Relaxed point defects in LiBa2B5O10 (P21/m)

Each is one defect in a periodic cell, named by the atoms that it adds and removes. Nearby atoms may have rearranged, and its site needn't be the most stable one. Unless it was free, the lattice is the bulk crystal's, which may come from another functional.

One O vacancy (B30Ba12Li6O59), relaxed in r2SCAN:
107
Lattice="-6.0693 0 6.5181 -1.1097 0 -13.0202 -1.1097 -14.581 -13.0202" pbc="T T T"
O -4.148 -14.397 -21.612
B -3.77 -13.397 -20.809
O -2.418 -13.244 -20.493
O -4.641 -12.472 -20.249
O -2.026 -10.886 -20.012
Li -3.823 -10.933 -19.395
Ba -5.863 -13.267 -17.631
O -4.036 -10.896 -17.538
O -1.603 -4.844 -16.924
B -3.593 -10.916 -16.273
B -7.892 -11.174 -15.97
O -3.338 -12.12 -15.633
O -3.328 -9.73 -15.595
O -5.77 -14.367 -15.127
O -1.36 -14.34 -15.103
O -5.727 -7.466 -15.027
O -1.353 -7.527 -14.989
Ba -3.522 -5.995 -14.994
B -7.705 -12.035 -14.364
B -5.449 -13.372 -14.292
B -3.28 -12.196 -14.16
B -3.26 -9.684 -14.117
B -7.692 -9.636 -14.133
B -5.416 -8.423 -14.148
O -6.293 -12.355 -13.919
O -4.148 -13.316 -13.733
O -1.906 -12.482 -13.664
O -4.099 -8.553 -13.659
O -1.883 -9.435 -13.601
O -6.316 -9.341 -13.647
O -3.709 -10.945 -13.535
Li -1.135 -3.652 -13.182
Li -5.528 -10.919 -12.906
O -2.925 -3.658 -12.49
O -2.508 -1.277 -12.385
O -6.932 -6.04 -12.345
O -2.519 -6.039 -12.335
O -4.738 -5.18 -12.345
B -5.616 -6.133 -11.86
B -1.198 -6.145 -11.859
B -3.358 -4.909 -11.875
B -3.351 -2.392 -11.898
B -1.192 -1.171 -11.888
Ba -7.519 -13.244 -11.154
Ba -3.116 -13.33 -11.108
O -5.763 -10.933 -11.051
Ba -7.515 -8.598 -11.032
Ba -3.128 -8.545 -11.018
O -5.286 -7.094 -10.992
O -0.944 -11.44 -10.774
O -3.268 -4.839 -10.403
O -3.248 -2.442 -10.423
B -5.302 -10.933 -9.793
B -7.399 -3.642 -9.763
B -2.98 -3.639 -9.764
O -5.016 -12.13 -9.15
O -5.06 -9.735 -9.128
O -3.03 -7.468 -8.54
Ba -5.222 -6.002 -8.466
Ba -0.775 -5.994 -8.488
O -6.935 -3.641 -8.506
O -2.486 -3.635 -8.519
Ba -5.23 -1.277 -8.525
Ba -0.784 -1.287 -8.534
B -7.095 -13.408 -7.691
B -4.918 -12.202 -7.681
B -4.928 -9.687 -7.652
B -2.682 -8.436 -7.687
B -7.082 -8.482 -7.602
O -5.771 -13.321 -7.216
O -3.537 -9.418 -7.218
O -1.361 -8.503 -7.214
O -5.344 -10.953 -7.053
O -5.757 -8.578 -7.141
Li -2.788 -3.658 -6.681
Li -7.075 -11.022 -6.215
O -4.576 -3.664 -5.985
O -4.164 -1.278 -5.88
O -4.17 -6.041 -5.834
O -6.392 -5.186 -5.823
O -1.974 -5.185 -5.84
O -6.383 -2.132 -5.838
O -1.973 -2.142 -5.848
B -2.851 -6.142 -5.352
B -5.005 -4.916 -5.366
B -0.592 -4.915 -5.379
B -4.994 -2.396 -5.388
B -0.587 -2.399 -5.4
B -2.843 -1.159 -5.407
O -2.5 -0.159 -4.592
Ba -4.731 -8.615 -4.495
O -6.939 -7.118 -4.487
O -2.519 -7.103 -4.488
O -6.939 -0.2 -4.514
O -4.907 -4.842 -3.893
O -4.876 -2.446 -3.914
O -0.469 -2.446 -3.923
B -4.617 -3.642 -3.254
O -6.646 -9.809 -2.584
O -4.132 -3.637 -2.006
Ba -2.444 -1.257 -2.032
Li -4.433 -3.65 -0.169
O -6.226 -3.663 0.525
O -5.826 -1.279 0.619
O -3.625 -2.121 0.66
B -4.513 -1.163 1.118
O -4.205 -0.184 1.971
